La4Al4SeS (C2/m)

La4Al4SeS was derived from La2Al2Se (R-3m; itself a constructed crystal) by replacing 50% of the Se by S in an ordered pattern.

Method
Structure relaxed by r2SCAN in our DFT code. Relaxed separately: the hybrid HSE06 (our DFT code), PBEsol (our DFT code) and the machine-learned potential PET-MAD-S 1.6.

Computing times, on virtual CPUs of a shared AMD EPYC server
Method | k-points | One run
r2SCAN (our DFT code) | 7×4×7 | 1.8 min on 1 CPU
PBEsol (our DFT code) | 7×4×7 | 57 s on 1 CPU
TPSS (VASP) | 7×4×7 | not given
TASK (VASP) | 7×4×7 | not given
HSE06 (our DFT code) | 7×4×7 | 2.4 min on 6 CPUs
HISS (our DFT code) | 7×4×7 | 77 s on 6 CPUs
PET-MAD-S 1.6 | n/a | under 1 s on 1 CPU
One run is the wall time to compute the 10-atom cell from scratch, at fixed geometry with those k-points, plus any analysis of its bands, orbitals and charges, which differs between methods.

The formation energy's elemental references include the S8 molecule. HSE06 tends to make a metal's bands too wide and its moments too large, so a GGA is often nearer to measurement. The density of states is a broadened average over interpolated bands, and can be 20% or more from the value at the Fermi level itself. The k-mesh alone can make changes of about 3% in the density of states, so its trend here is hardly resolved.

Structure
The crystal is monoclinic (C2/m). Its primitive cell in extended XYZ format, in Å:
10
Lattice="-4.3719 0 0 0 -7.5685 0.0019 2.186 1.2594 7.9745" pbc="T T T"
Al 0 -0.005 4.118
Al -2.186 -3.781 4.142
Al -2.186 -6.304 3.858
Al 0 -2.529 3.835
S 0 0 0
Se -2.186 -3.784 0.001
La 0 -5.088 1.749
La -2.186 -1.222 1.724
La -2.186 -1.221 6.227
La 0 -5.087 6.253

Properties
Property | r2SCAN | HSE06 | PBEsol | PET-MAD-S 1.6
Formation energy (eV/atom) | −1.264 | −1.267 | −1.107 | −1.259
Volume per atom (Å³) | 26.39 | 26.04 | 25.23 | 26.50
Bulk modulus (GPa) | n/a | 68 | 71 | 64
Density of states within 0.4 eV of E_F (states/eV per atom) | 0.39 | 0.31 | 0.42 | n/a
Shear modulus (GPa) | n/a | 49 | 47 | 36
Debye temperature from elasticity (K) | n/a | 349 | 341 | 301

It has no band gap in r2SCAN. It has none in HSE06 or HISS either.

Stability
At 0 K, r2SCAN finds no imaginary vibration at the zone centre.